Relaxed structures from a DFT study of the asymmetric 33.6° grain boundary (-2 -13 5)/(-3 -3 2) (Σ33) in CsCl-type OsAl

They can include metastable forms and reference structures, such as a clean host or a free molecule. Learned potentials proposed many of the starting structures, and made any amorphous part.

A form of the boundary (139 Al and 139 Os atoms), relaxed in r2SCAN:
278
Lattice="9.9418 0 0.0118 0 12.7176 -0.0014 0.3004 0.6234 30.4087" pbc="T T T"
Al 2.708 2.457 0.123
Os 7.699 2.456 0.105
Os 3.181 7.415 0.342
Al 8.148 7.392 0.328
Al 3.624 12.345 0.546
Os 8.579 12.387 0.512
Os 4.053 4.585 0.714
Al 9.019 4.62 0.713
Al 4.514 9.581 0.947
Os 9.486 9.521 0.959
Os 4.963 1.746 1.189
Al 0.02 1.754 1.174
Os 0.452 6.7 1.435
Al 5.433 6.703 1.388
Al 0.87 11.655 1.597
Os 5.884 11.675 1.59
Al 6.354 3.879 1.75
Os 1.334 3.913 1.789
Al 1.795 8.833 2.01
Os 6.791 8.846 2.031
Os 2.257 1.012 2.252
Al 7.244 1.045 2.265
Al 2.713 5.98 2.469
Os 7.689 6.011 2.462
Al 8.179 10.985 2.583
Os 3.101 10.959 2.705
Al 3.536 3.178 2.846
Os 8.614 3.18 2.84
Os 4.063 8.16 3.041
Al 9.037 8.094 3.124
Al 4.53 0.278 3.345
Os 9.514 0.346 3.336
Os 4.972 5.212 3.468
Al 9.924 5.301 3.598
Os 0.452 10.251 3.732
Al 5.321 10.287 3.682
Al 0.935 2.509 3.882
Os 5.803 2.497 3.896
Al 6.256 7.342 4.078
Os 1.401 7.437 4.17
Os 6.858 12.228 4.403
Al 7.265 4.546 4.458
Al 1.784 12.33 4.505
Os 2.294 4.627 4.728
Os 7.555 9.555 4.683
Al 8.004 1.817 4.894
Al 2.711 9.543 4.891
Os 3.156 1.773 4.989
Al 3.789 6.757 5.039
Os 8.287 6.708 5.463
Al 9.122 11.542 5.501
Os 4.05 11.59 5.588
Os 9.531 3.761 5.731
Al 4.611 3.885 5.722
Al 9.931 8.862 5.691
Al 5.427 0.957 5.84
Os 5.142 8.836 5.88
Os 0.274 1.182 6.028
Al 0.6 6.244 6.193
Al 1.832 3.027 6.771
Al 6.265 11.069 6.811
Os 1.321 10.877 6.937
Os 7.835 0.348 7.049
Al 2.666 0.433 7.019
Os 2.66 7.958 7.029
Al 7.716 4.703 7.082
Os 2.824 5.484 7.094
Os 7.689 8.849 7.107
Al 6.217 6.734 7.303
Al 6.439 2.446 7.731
Os 0.379 4.746 8.148
Os 5.079 0.255 8.205
Os 5.115 4.59 8.151
Al 0.253 8.822 8.245
Al 3.589 10.889 8.247
Al 0.235 0.219 8.279
Os 5.154 8.878 8.351
Os 8.878 2.587 8.465
Os 8.54 10.895 8.459
Os 8.756 6.667 8.561
Al 3.844 2.387 8.881
Al 3.845 6.757 9.031
Os 2.489 4.5 9.437
Os 2.486 0.236 9.503
Al 7.357 0.342 9.525
Os 2.472 8.883 9.457
Al 7.394 4.543 9.594
Al 7.444 8.783 9.625
Os 5.888 10.842 9.894
Al 1.082 2.384 10.047
Os 6.095 6.694 10.045
Al 0.969 10.914 9.972
Os 6.058 2.444 10.148
Al 1.079 6.687 10.079
Os 9.646 0.306 10.698
Os 9.697 4.521 10.678
Os 9.706 8.794 10.7
Al 4.727 0.333 10.794
Al 4.744 4.566 10.793
Al 4.676 8.742 10.891
Al 8.246 10.907 11.24
Al 8.331 2.436 11.324
Al 8.334 6.658 11.327
Os 3.306 10.914 11.253
Os 3.321 2.43 11.371
Os 3.298 6.649 11.419
Al 1.961 0.312 12.045
Os 6.972 0.301 12.022
Al 1.968 4.532 12.046
Os 6.983 4.554 12.048
Al 1.987 8.803 12.053
Os 6.968 8.793 12.053
Os 0.609 2.433 12.643
Os 0.616 6.666 12.631
Al 5.597 6.666 12.63
Os 0.587 10.906 12.589
Al 5.57 10.907 12.568
Al 5.586 2.427 12.681
Os 4.237 0.295 13.309
Al 9.225 0.309 13.279
Os 4.235 4.554 13.305
Al 9.228 4.555 13.29
Os 4.237 8.791 13.341
Al 9.231 8.789 13.279
Al 2.882 2.424 13.938
Os 7.864 2.429 13.934
Os 7.855 6.679 13.909
Al 2.851 10.912 13.866
Os 7.838 10.907 13.879
Al 2.859 6.667 13.955
Os 1.524 0.307 14.577
Al 6.505 0.311 14.56
Os 1.518 4.538 14.586
Al 6.5 4.548 14.553
Os 1.522 8.8 14.579
Al 6.501 8.793 14.583
Al 0.181 2.422 15.23
Os 5.153 2.423 15.24
Al 0.168 6.669 15.204
Os 5.139 6.669 15.204
Al 0.156 10.916 15.167
Os 5.126 10.915 15.168
Al 3.777 4.545 15.825
Os 8.756 4.537 15.829
Os 8.76 8.8 15.823
Al 3.774 13.027 15.849
Os 8.755 13.031 15.832
Al 3.778 8.789 15.855
Os 2.44 2.43 16.529
Al 7.427 2.426 16.542
Os 2.423 6.659 16.5
Al 7.419 6.671 16.453
Os 2.414 10.909 16.474
Al 7.396 10.914 16.47
Al 1.048 4.549 17.129
Os 6.042 4.547 17.067
Al 1.05 8.782 17.118
Os 6.044 8.784 17.104
Al 1.053 13.029 17.129
Os 6.041 13.042 17.1
Al 4.692 10.91 17.727
Al 4.708 2.431 17.841
Os 9.692 2.431 17.819
Al 4.681 6.671 17.778
Os 9.662 6.672 17.777
Os 9.669 10.905 17.766
Os 3.311 4.545 18.355
Al 8.291 4.535 18.356
Os 3.296 8.784 18.361
Al 8.31 8.805 18.362
Os 3.307 13.037 18.386
Al 8.317 13.026 18.364
Os 6.98 6.689 18.989
Os 6.957 10.908 19.037
Al 1.945 6.68 19.081
Al 1.947 10.902 19.085
Al 2.033 2.431 19.168
Os 6.972 2.424 19.155
Al 5.603 4.596 19.518
Al 5.534 8.772 19.616
Al 5.551 13.005 19.614
Os 0.572 4.544 19.708
Os 0.582 8.817 19.731
Os 0.633 13.032 19.711
Al 9.2 6.651 20.329
Os 4.221 10.894 20.261
Al 9.309 2.424 20.436
Os 4.183 6.644 20.364
Al 9.197 10.954 20.361
Os 4.39 2.496 20.514
Al 2.835 4.555 20.783
Al 2.884 8.795 20.815
Al 2.921 12.996 20.883
Os 7.792 13.101 20.905
Os 7.807 4.455 20.952
Os 7.789 8.837 20.971
Al 6.433 6.581 21.377
Al 6.434 10.951 21.527
Os 1.522 6.671 21.847
Os 1.739 2.443 21.949
Os 1.401 10.75 21.943
Os 5.124 4.46 22.057
Al 10.043 13.118 22.129
Al 6.69 2.449 22.161
Al 10.026 4.515 22.164
Os 5.2 13.083 22.203
Os 9.9 8.591 22.261
Os 5.164 8.748 22.258
Al 3.84 10.892 22.677
Al 4.062 6.604 23.105
Os 2.59 4.488 23.301
Os 7.454 7.853 23.314
Al 2.562 8.635 23.326
Os 7.619 5.38 23.38
Al 7.613 12.904 23.39
Os 2.444 12.99 23.359
Os 8.957 2.461 23.471
Al 4.013 2.268 23.598
Al 8.447 10.311 23.638
Al 9.678 7.093 24.216
Os 10.004 12.156 24.381
Os 5.137 4.501 24.528
Al 4.851 12.381 24.569
Al 0.347 4.476 24.717
Al 5.667 9.453 24.687
Os 0.748 9.577 24.677
Os 6.228 1.748 24.82
Al 1.156 1.796 24.907
Os 1.992 6.629 24.945
Al 6.49 6.581 25.369
Os 7.122 11.565 25.419
Al 7.567 3.794 25.517
Al 2.274 11.521 25.514
Os 2.724 3.783 25.725
Os 7.984 8.711 25.681
Al 8.495 1.007 25.903
Os 3.42 1.11 26.005
Al 3.013 8.792 25.951
Os 8.877 5.901 26.238
Al 4.023 5.996 26.33
Os 4.475 10.841 26.512
Al 9.343 10.829 26.526
Al 4.957 3.051 26.726
Os 9.826 3.087 26.677
Al 0.354 8.037 26.811
Os 5.306 8.126 26.94
Os 0.765 12.992 27.073
Al 5.748 13.059 27.063
Al 1.241 5.244 27.284
Os 6.215 5.178 27.367
Os 1.665 10.158 27.568
Al 6.742 10.16 27.562
Os 7.178 2.379 27.703
Al 2.1 2.353 27.825
Os 2.589 7.327 27.947
Al 7.566 7.357 27.939
Al 3.035 12.293 28.143
Os 8.021 12.325 28.157
Os 3.487 4.492 28.377
Al 8.483 4.505 28.399
Os 8.944 9.425 28.62
Al 3.924 9.459 28.659
Os 4.395 1.662 28.818
Al 9.409 1.683 28.812
Al 4.845 6.635 29.02
Os 9.827 6.638 28.973
Al 0.317 11.584 29.223
Os 5.316 11.592 29.22
Os 0.793 3.816 29.45
Al 5.765 3.757 29.461
Al 1.259 8.718 29.695
Os 6.226 8.753 29.694
Os 1.699 0.951 29.897
Al 6.654 0.992 29.863
Al 2.131 5.946 30.08
Os 7.098 5.923 30.066
Os 2.579 10.881 30.303
Al 7.57 10.881 30.286

A form of the boundary (140 Al and 140 Os atoms), relaxed in r2SCAN:
280
Lattice="9.9418 0 -0.0026 0 12.7176 0.0064 -0.8156 -3.2066 30.5956" pbc="T T T"
Os 2.699 8.827 0.094
Al 7.698 8.844 0.067
Al 3.147 1.082 0.319
Os 8.121 1.059 0.308
Os 3.613 5.998 0.528
Al 8.613 6.013 0.489
Al 4.078 10.918 0.769
Os 9.043 10.947 0.787
Al 9.51 3.164 0.927
Os 4.519 3.187 0.957
Os -0.018 8.131 1.205
Al 4.941 8.135 1.172
Os 5.417 0.35 1.349
Al 0.457 0.379 1.355
Os 0.883 5.294 1.645
Al 5.867 5.293 1.601
Al 1.369 10.221 1.829
Os 6.35 10.229 1.824
Os 1.803 2.486 2.028
Al 6.777 2.481 2.011
Al 2.259 7.422 2.22
Os 7.235 7.449 2.167
Os 2.713 12.347 2.431
Al 7.664 12.369 2.448
Os 8.171 4.579 2.619
Al 3.169 4.586 2.678
Os 3.604 9.531 2.926
Al 8.589 9.502 2.953
Al 4.065 1.772 3.066
Os 9.039 1.769 3.074
Os 4.498 6.717 3.294
Al 9.431 6.75 3.343
Os -0.016 11.662 3.473
Al 4.993 11.662 3.483
Al 0.419 3.868 3.789
Os 5.445 3.871 3.76
Al 5.879 8.778 3.91
Os 0.925 8.796 3.98
Al 1.344 1.041 4.105
Os 6.333 1.084 4.134
Al 6.82 6.011 4.142
Os 1.74 6.026 4.362
Al 2.202 10.979 4.623
Os 7.226 10.9 4.669
Os 2.684 3.137 4.79
Al 7.732 3.154 4.778
Al 8.546 0.344 5.145
Al 3.156 8.039 5.095
Os 3.593 0.343 5.193
Al 3.92 5.293 5.337
Os 8.037 8.095 5.262
Os 8.929 5.33 5.489
Al 9.601 10.274 5.509
Os 4.524 10.185 5.595
Al 4.942 2.443 5.815
Os 0.04 2.371 5.945
Al 5.858 -0.212 6.149
Os 5.648 7.193 6.103
Al 0.517 7.374 6.17
Os 0.83 -0.196 6.356
Al 1.321 4.617 6.368
Os 6.211 4.787 6.353
Os 1.79 9.642 6.857
Al 2.373 1.752 6.978
Os 6.495 10.159 7.153
Os 2.733 6.514 7.319
Al 3.548 11.727 7.341
Al 8.714 3.826 7.447
Al 4.06 8.626 7.513
Os 8.739 8.9 7.537
Os 8.719 11.556 7.533
Os 3.742 3.846 7.581
Al 7.779 6.356 7.649
Al 7.601 1.438 7.884
Os 6.187 -0.571 8.614
Os 6.364 3.705 8.555
Os 6.371 8.139 8.628
Al 1.426 -0.67 8.722
Al 1.423 3.609 8.703
Al 1.339 8.027 8.728
Os 0.038 5.786 8.785
Al 4.962 5.968 8.783
Os 0.021 1.488 8.853
Al 4.946 1.657 9.095
Os 0.019 10.07 9.366
Al 4.993 10.086 9.495
Os 3.743 -0.472 9.882
Os 3.687 7.915 9.891
Al 8.648 7.855 9.949
Al 8.601 -0.474 9.973
Al 8.647 3.672 9.982
Os 3.736 3.782 10.065
Os 7.225 5.8 10.308
Al 2.18 5.886 10.333
Os 7.246 1.582 10.436
Al 2.224 1.539 10.461
Al 2.365 10.074 10.509
Os 7.342 10.062 10.473
Os 1.003 3.702 11.105
Os 0.953 -0.562 11.15
Al 5.977 -0.543 11.24
Al 6.039 3.674 11.222
Al 5.949 7.946 11.188
Os 0.956 7.976 11.172
Os 4.495 5.736 11.583
Al 9.503 5.811 11.636
Os 4.509 1.633 11.701
Al 9.534 1.582 11.671
Os 4.553 10.059 11.888
Al 9.507 10.066 11.883
Os 8.191 7.908 12.445
Al 3.195 -0.514 12.452
Os 8.191 -0.498 12.482
Os 8.231 3.702 12.455
Al 3.218 7.908 12.451
Al 3.172 3.686 12.603
Al 6.782 5.813 12.92
Os 1.808 1.581 13.046
Al 6.782 1.598 13.019
Os 1.801 5.823 12.998
Al 6.856 10.06 13.032
Os 1.863 10.044 13.062
Al 0.519 -0.556 13.699
Os 5.459 -0.53 13.712
Al 0.524 3.704 13.744
Os 5.486 3.716 13.737
Al 0.501 7.943 13.745
Os 5.474 7.928 13.712
Al 4.074 5.821 14.247
Al 4.092 1.598 14.296
Os 9.073 1.578 14.289
Os 9.052 5.817 14.269
Al 4.092 10.061 14.378
Os 9.074 10.062 14.377
Os 2.752 -0.515 14.993
Al 7.702 -0.531 15.006
Al 7.755 3.689 15.029
Os 2.767 7.922 14.998
Al 7.739 7.936 14.999
Os 2.759 3.716 15.085
Os 6.367 5.795 15.515
Al 1.388 1.575 15.601
Os 6.359 1.589 15.602
Al 1.371 5.822 15.57
Al 1.424 10.042 15.593
Os 6.375 10.026 15.607
Os 0.052 -0.551 16.222
Al 5.034 -0.55 16.222
Os 0.074 3.694 16.331
Os 0.053 7.933 16.311
Al 5.034 7.913 16.303
Al 5.052 3.69 16.352
Os 3.652 1.583 16.888
Al 8.626 1.568 16.854
Os 3.64 5.795 16.862
Al 8.602 5.807 16.855
Os 3.668 10.041 16.888
Al 8.607 10.067 16.9
Os 7.263 -0.533 17.538
Al 2.27 -0.549 17.567
Os 7.326 3.688 17.602
Al 2.344 7.913 17.58
Os 7.318 7.93 17.553
Al 2.344 3.698 17.679
Al 5.954 5.825 17.996
Al 5.908 1.603 18.149
Os 0.895 5.809 18.145
Os 0.935 10.009 18.118
Al 5.931 10.025 18.147
Os 0.935 1.603 18.154
Al -0.381 -0.555 18.716
Os 4.573 -0.548 18.711
Al -0.408 7.929 18.928
Os 4.617 7.878 18.899
Al -0.376 3.7 18.963
Os 4.631 3.775 19.016
Os 8.17 1.535 19.427
Al 3.177 1.565 19.411
Al 3.087 5.837 19.377
Al 3.149 10.054 19.36
Os 8.173 10.073 19.449
Os 8.124 5.809 19.494
Os 1.784 -0.551 20.126
Al 6.761 -0.563 20.09
Al 6.902 7.972 20.139
Os 1.88 7.929 20.163
Al 6.946 3.625 20.266
Os 1.901 3.711 20.292
Os 5.391 5.729 20.535
Al 0.479 5.839 20.617
Al 0.525 9.985 20.626
Os 5.439 1.596 20.708
Al 0.478 1.656 20.651
Os 5.383 9.983 20.718
Al 4.133 -0.575 21.104
Os 9.107 -0.559 21.234
Al 4.181 7.854 21.504
Os 9.105 8.023 21.746
Al 4.164 3.543 21.816
Os 9.088 3.725 21.814
Al 7.787 1.484 21.871
Al 7.704 5.902 21.896
Al 7.701 10.181 21.878
Os 2.755 1.372 21.971
Os 2.762 5.806 22.045
Os 2.94 10.082 21.985
Al 1.525 8.073 22.715
Al 1.347 3.155 22.951
Os 5.384 5.665 23.018
Os 0.407 -2.045 23.066
Os 0.387 0.611 23.062
Al 5.067 0.885 23.087
Al 0.412 5.685 23.152
Al 5.578 -2.216 23.259
Os 6.393 2.997 23.28
Os 2.631 -0.648 23.446
Al 6.753 7.759 23.622
Os 7.336 -0.131 23.742
Os 2.915 4.724 24.247
Al 7.805 4.894 24.231
Os 8.296 9.707 24.243
Al 8.609 2.137 24.429
Os 3.478 2.318 24.496
Al 3.268 9.723 24.451
Os 9.087 7.14 24.654
Al 4.185 7.068 24.784
Os 4.602 -0.674 25.005
Al -0.475 -0.763 25.09
Os 0.198 4.181 25.11
Os 1.089 1.416 25.337
Al 5.206 4.218 25.263
Os 5.533 9.168 25.406
Al 5.97 1.472 25.504
Al 0.58 9.167 25.454
Al 1.395 6.357 25.822
Os 6.442 6.374 25.81
Os 1.9 -1.389 25.93
Al 6.924 -1.468 25.976
Os 7.386 3.485 26.238
Al 2.307 3.5 26.457
Os 2.794 8.427 26.465
Al 7.782 8.47 26.494
Os 8.201 0.715 26.619
Al 3.247 0.733 26.689
Os 3.681 5.64 26.84
Al 8.708 5.643 26.811
Al 4.133 -2.151 27.116
Os 9.142 -2.151 27.127
Al -0.305 2.761 27.257
Os 4.628 2.794 27.305
Os 0.087 7.742 27.526
Al 5.061 7.739 27.534
Al 0.538 0.009 27.646
Os 5.522 -0.02 27.674
Al 5.958 4.925 27.921
Os 0.955 4.932 27.981
Al 1.462 -2.858 28.151
Os 6.413 -2.836 28.169
Os 1.891 2.062 28.433
Al 6.867 2.089 28.379
Al 2.349 7.03 28.588
Os 7.323 7.025 28.572
Os 2.776 -0.719 28.775
Al 7.757 -0.71 28.771
Al 3.26 4.218 28.999
Os 8.243 4.217 28.954
Al 8.669 9.132 29.244
Os 3.709 9.161 29.251
Al 4.185 1.376 29.428
Os 9.144 1.38 29.394
Os 4.607 6.324 29.643
Al -0.384 6.347 29.673
Os 0.084 -1.436 29.812
Al 5.048 -1.407 29.83
Al 0.513 3.498 30.11
Os 5.513 3.513 30.071
Al 5.979 8.429 30.28
Os 1.005 8.452 30.291
Al 1.429 0.667 30.532
Os 6.427 0.684 30.506
